Relaxed structures: R-3c CaCO3(10-14) on Pna21 CdP2(100)

2 cells of CaCO3(10-14) on 3 of CdP2(100), with [1-210] along [001]; the film is strained by +3.3% and +0.7% in the plane and +0.0% along its normal. The learned potential PET-MAD placed the film on the substrate, for up to three pairs of terminations. DFT then relaxed up to 6 Å on each side of the interface, with the rest of the substrate held and the rest of the film rigid, and the same atoms of each slab alone.

The interface (24 C, 24 Ca, 24 Cd, 72 O and 48 P atoms), relaxed in r2SCAN+rVV10:
192
Lattice="5.1701 0 0 0 16.2071 0 0 0 50.4" pbc="T T F"
P 4.522 2.498 7.197
P 4.522 7.901 7.197
P 4.522 13.303 7.197
Cd 2.795 0.645 7.483
Cd 2.795 6.047 7.483
Cd 2.795 11.449 7.483
P 3.411 3.843 8.49
P 3.411 9.245 8.49
P 3.411 14.647 8.49
P 0.71 1.497 8.642
P 0.71 6.899 8.642
P 0.71 12.302 8.642
P 1.788 3.017 9.748
P 1.788 8.42 9.748
P 1.788 13.822 9.748
Cd 0.014 4.845 10.088
Cd 0.014 10.248 10.088
Cd 0.014 15.65 10.088
Cd 2.588 2.16 11.982
Cd 2.588 7.562 11.982
Cd 2.588 12.965 11.982
P 4.375 0.318 12.317
P 4.375 5.72 12.317
P 4.375 11.122 12.317
P 3.357 4.176 13.44
P 3.357 9.579 13.44
P 3.357 14.981 13.44
P 0.772 1.226 13.565
P 0.772 6.628 13.565
P 0.772 12.031 13.565
P 1.79 5.085 14.688
P 1.79 10.487 14.688
P 1.79 15.89 14.688
Cd 0.003 3.242 15.023
Cd 0.003 8.645 15.023
Cd 0.003 14.047 15.023
Cd 2.588 0.541 16.941
Cd 2.588 5.944 16.941
Cd 2.588 11.346 16.941
P 4.375 2.384 17.276
P 4.375 7.786 17.276
P 4.375 13.188 17.276
P 3.357 3.927 18.4
P 3.357 9.33 18.4
P 3.357 14.732 18.4
P 0.772 1.475 18.524
P 0.772 6.877 18.524
P 0.772 12.28 18.524
P 1.79 3.019 19.648
P 1.79 8.421 19.648
P 1.79 13.823 19.648
Cd 0.003 4.861 19.983
Cd 0.003 10.264 19.983
Cd 0.003 15.666 19.983
Cd 2.548 2.091 21.921
Cd 2.585 7.599 21.885
Cd 2.619 13.007 21.908
P 4.352 5.777 22.167
P 4.421 11.172 22.213
P 4.377 0.275 22.309
P 3.274 4.237 23.233
P 3.36 9.631 23.305
P 0.767 6.638 23.436
P 0.843 12.03 23.486
P 3.292 14.995 23.468
P 0.765 1.185 23.598
Cd 0.049 3.415 24.649
P 1.875 5.218 24.613
Cd 0.159 8.771 24.654
P 1.975 10.622 24.677
Cd 0.046 14.028 24.846
P 1.855 15.972 24.85
O 4.127 4.11 26.615
O 4.345 12.897 26.812
O 0.313 8.533 26.949
O 0.035 0.829 27.118
O 3.502 7.609 27.438
Ca 2.293 5.484 27.544
C 4.79 7.602 27.514
Ca 2.279 9.747 27.525
C 4.866 11.944 27.506
Ca 2.268 1.501 27.577
C 4.719 3.53 27.605
O 0.974 11.81 27.575
Ca 2.313 13.792 27.638
O 0.836 3.512 27.712
C 4.846 15.985 27.723
O 3.584 15.715 27.853
O 0.242 6.677 28.164
O 4.083 11.148 28.167
O 0.548 15.178 28.262
O 3.966 2.973 28.484
O 1.59 9.424 29.704
O 1.671 1.364 29.808
O 2.944 5.474 29.775
O 3.002 13.499 29.803
O 3.574 8.675 30.407
Ca 4.878 10.706 30.444
Ca 4.928 2.597 30.519
Ca 4.908 6.616 30.482
C 2.285 8.641 30.465
O 1.024 12.715 30.496
C 2.312 12.682 30.522
Ca 4.9 14.78 30.475
C 2.317 0.551 30.568
O 3.604 0.573 30.613
O 1.046 4.62 30.576
C 2.335 4.642 30.553
O 3.021 3.849 31.296
O 1.674 7.838 31.261
O 2.927 11.822 31.257
O 1.657 15.915 31.289
O 0.428 2.25 32.684
O 4.221 6.3 32.681
O 0.428 10.354 32.684
O 4.221 14.404 32.681
O 3.637 1.508 33.501
C 4.933 1.502 33.496
Ca 2.324 3.535 33.502
O 1.008 5.558 33.5
C 4.883 5.556 33.503
Ca 2.322 7.582 33.504
O 3.637 9.611 33.501
C 4.933 9.606 33.496
Ca 2.324 11.638 33.502
O 1.008 13.662 33.5
C 4.883 13.659 33.503
Ca 2.322 15.685 33.504
O 0.421 0.758 34.321
O 4.221 4.815 34.325
O 0.421 8.861 34.321
O 4.221 12.918 34.325
O 1.637 3.161 35.698
O 3.013 7.215 35.7
O 1.637 11.265 35.698
O 3.013 15.319 35.7
Ca 4.909 0.396 36.518
C 2.298 2.417 36.519
O 3.593 2.419 36.516
Ca 4.907 4.443 36.52
O 1.052 6.473 36.517
C 2.348 6.467 36.512
Ca 4.909 8.5 36.518
C 2.298 10.52 36.519
O 3.593 10.523 36.516
Ca 4.907 12.546 36.52
O 1.052 14.576 36.517
C 2.348 14.571 36.512
O 1.636 1.676 37.341
O 3.006 5.723 37.337
O 1.636 9.78 37.341
O 3.006 13.826 37.337
O 4.244 0.151 38.759
O 0.404 4.199 38.76
O 4.244 8.255 38.759
O 0.404 12.303 38.76
Ca 2.332 1.367 39.549
O 3.63 3.4 39.518
C 4.916 3.393 39.516
Ca 2.311 5.421 39.546
C 4.899 7.446 39.514
O 1.015 7.452 39.517
Ca 2.332 9.471 39.549
O 3.63 11.504 39.518
C 4.916 11.496 39.516
Ca 2.311 13.524 39.546
C 4.899 15.55 39.514
O 1.015 15.555 39.517
O 0.392 2.571 40.273
O 4.253 6.623 40.269
O 0.392 10.675 40.273
O 4.253 14.727 40.269
O 2.933 1.117 41.775
O 1.722 5.176 41.777
O 2.933 9.22 41.775
O 1.722 13.28 41.777
Ca 4.927 2.233 42.449
Ca 4.89 6.286 42.444
Ca 4.927 10.337 42.449
Ca 4.89 14.389 42.444
C 2.362 0.223 42.539
C 2.289 4.277 42.538
C 2.362 8.327 42.539
C 2.289 12.381 42.538
O 1.06 0.194 42.59
O 3.591 4.246 42.593
O 1.06 8.298 42.59
O 3.591 12.349 42.593
O 1.57 3.469 43.194
O 3.078 7.522 43.202
O 1.57 11.572 43.194
O 3.078 15.625 43.202

The strained slab of R-3c CaCO3(10-14) alone (24 C, 24 Ca and 72 O atoms), relaxed in r2SCAN+rVV10:
120
Lattice="5.1701 0 0 0 16.2071 0 0 0 30.24" pbc="T T F"
O 0.514 0.49 6.942
O 4.163 4.544 6.945
O 0.516 8.593 6.942
O 4.164 12.647 6.945
O 1.017 3.768 7.545
O 3.661 7.82 7.545
O 1.018 11.872 7.544
O 3.662 15.924 7.544
C 4.885 3.738 7.601
C 4.963 7.79 7.601
C 4.886 11.841 7.601
C 4.963 15.892 7.601
Ca 2.324 1.728 7.69
Ca 2.353 5.781 7.688
Ca 2.324 9.832 7.689
Ca 2.353 13.885 7.688
O 4.32 2.839 8.364
O 0.36 6.893 8.366
O 4.32 10.942 8.364
O 0.36 14.996 8.366
O 1.681 1.394 9.866
O 2.994 5.446 9.864
O 1.684 9.5 9.865
O 2.992 13.549 9.864
C 2.329 0.571 10.622
O 3.616 0.564 10.618
Ca 4.91 2.597 10.588
O 1.059 4.616 10.619
C 2.346 4.625 10.622
Ca 4.934 6.649 10.588
C 2.328 8.674 10.622
O 3.615 8.668 10.617
Ca 4.911 10.7 10.587
O 1.06 12.72 10.616
C 2.347 12.726 10.623
Ca 4.934 14.752 10.588
O 3.002 3.813 11.376
O 1.674 7.862 11.377
O 3.004 11.915 11.377
O 1.672 15.967 11.377
O 0.439 2.284 12.793
O 4.233 6.333 12.791
O 0.439 10.387 12.793
O 4.233 14.437 12.791
O 3.648 1.541 13.61
C 4.944 1.535 13.605
Ca 2.335 3.568 13.611
O 1.019 5.591 13.609
C 4.895 5.589 13.612
Ca 2.334 7.615 13.613
O 3.648 9.644 13.61
C 4.944 9.639 13.605
Ca 2.335 11.671 13.611
O 1.019 13.695 13.609
C 4.895 13.692 13.612
Ca 2.334 15.718 13.613
O 0.432 0.791 14.43
O 4.232 4.848 14.434
O 0.432 8.894 14.43
O 4.232 12.951 14.434
O 1.648 3.195 15.807
O 3.024 7.248 15.809
O 1.648 11.298 15.807
O 3.024 15.352 15.809
Ca 4.92 0.429 16.627
C 2.309 2.45 16.628
O 3.604 2.453 16.625
Ca 4.919 4.476 16.629
O 1.063 6.506 16.626
C 2.359 6.5 16.621
Ca 4.92 8.533 16.627
C 2.309 10.553 16.628
O 3.604 10.556 16.625
Ca 4.919 12.58 16.629
O 1.063 14.609 16.626
C 2.359 14.604 16.621
O 1.647 1.709 17.45
O 3.018 5.756 17.446
O 1.647 9.813 17.45
O 3.018 13.859 17.446
O 4.255 0.184 18.868
O 0.415 4.232 18.869
O 4.255 8.288 18.868
O 0.415 12.336 18.869
O 3.642 3.433 19.628
C 4.927 3.426 19.625
O 1.027 7.485 19.626
C 4.911 7.479 19.623
O 3.642 11.537 19.628
C 4.927 11.53 19.625
O 1.027 15.588 19.626
C 4.911 15.583 19.623
Ca 2.344 1.4 19.658
Ca 2.323 5.454 19.655
Ca 2.344 9.504 19.658
Ca 2.323 13.557 19.655
O 0.404 2.604 20.382
O 4.264 6.656 20.378
O 0.404 10.708 20.382
O 4.264 14.76 20.378
O 2.944 1.15 21.884
O 1.734 5.209 21.886
O 2.944 9.254 21.884
O 1.734 13.313 21.886
C 2.373 0.256 22.648
Ca 4.939 2.266 22.558
C 2.3 4.31 22.647
Ca 4.902 6.319 22.553
C 2.373 8.36 22.648
Ca 4.939 10.37 22.558
C 2.3 12.414 22.647
Ca 4.902 14.422 22.553
O 1.072 0.227 22.699
O 3.602 4.279 22.703
O 1.072 8.331 22.699
O 3.602 12.382 22.703
O 1.582 3.502 23.303
O 3.09 7.555 23.311
O 1.582 11.605 23.303
O 3.09 15.658 23.311
